Relaxed point defects in MgPt5Si (P4/mmm)

Each is one defect in a periodic cell, named by the atoms that it adds and removes. Nearby atoms may have rearranged, and its site needn't be the most stable one. Unless it was free, the lattice is the bulk crystal's, which may come from another functional.

One interstitial B atom (BMg8Pt40Si8), relaxed in r2SCAN with the lattice free:
57
Lattice="7.8535 0 7.0988 7.8535 0 -7.0988 0 7.8535 -7.0988" pbc="T T T"
Pt 7.851 5.863 -12.139
Pt 5.898 7.817 -12.139
Pt 9.828 7.754 -12.085
Si 7.823 7.788 -10.62
Pt 7.859 5.858 -9.189
Pt 5.892 7.825 -9.189
Pt 9.828 7.836 -9.198
Mg 7.856 3.912 -7.124
Pt 5.901 5.867 -7.12
Pt 9.828 5.856 -7.128
Mg 3.946 7.822 -7.124
Mg 7.865 7.83 -7.125
Mg 11.791 7.83 -7.125
B 9.828 1.94 -5.334
Pt 3.942 1.94 -5.062
Pt 1.974 3.908 -5.062
Pt 9.828 7.825 -5.062
Pt 7.789 1.94 -4.987
Pt 11.867 1.94 -4.987
Pt 5.898 3.916 -5.04
Pt 13.758 3.916 -5.04
Pt 9.828 3.979 -4.987
Pt 3.951 5.863 -5.04
Pt 7.851 5.87 -5.04
Pt 11.804 5.87 -5.04
Pt 5.905 7.817 -5.04
Si 3.936 3.902 -3.593
Si 7.866 7.831 -3.593
Si 11.79 7.831 -3.593
Si 7.823 3.945 -3.521
Si 11.833 3.945 -3.521
Si 3.979 7.788 -3.521
Pt 3.978 1.94 -2.155
Pt 1.974 3.944 -2.155
Pt 9.828 7.789 -2.155
Pt 7.87 1.94 -2.1
Pt 11.786 1.94 -2.1
Pt 5.892 3.908 -2.09
Pt 9.828 3.898 -2.1
Pt 13.763 3.908 -2.09
Pt 3.943 5.858 -2.09
Pt 7.859 5.875 -2.09
Pt 11.796 5.875 -2.09
Pt 5.91 7.825 -2.09
Pt 1.974 1.94 -0.236
Pt 5.89 1.94 -0.03
Pt 9.828 1.94 -0.029
Pt 13.766 1.94 -0.03
Mg 3.946 3.912 -0.025
Mg 7.865 3.903 -0.026
Mg 11.791 3.903 -0.026
Pt 5.901 5.867 -0.021
Pt 9.828 5.878 -0.03
Mg 7.856 7.822 -0.025
Pt 7.86 1.94 2.037
Si 7.866 3.902 3.506
Pt 7.824 1.94 4.944
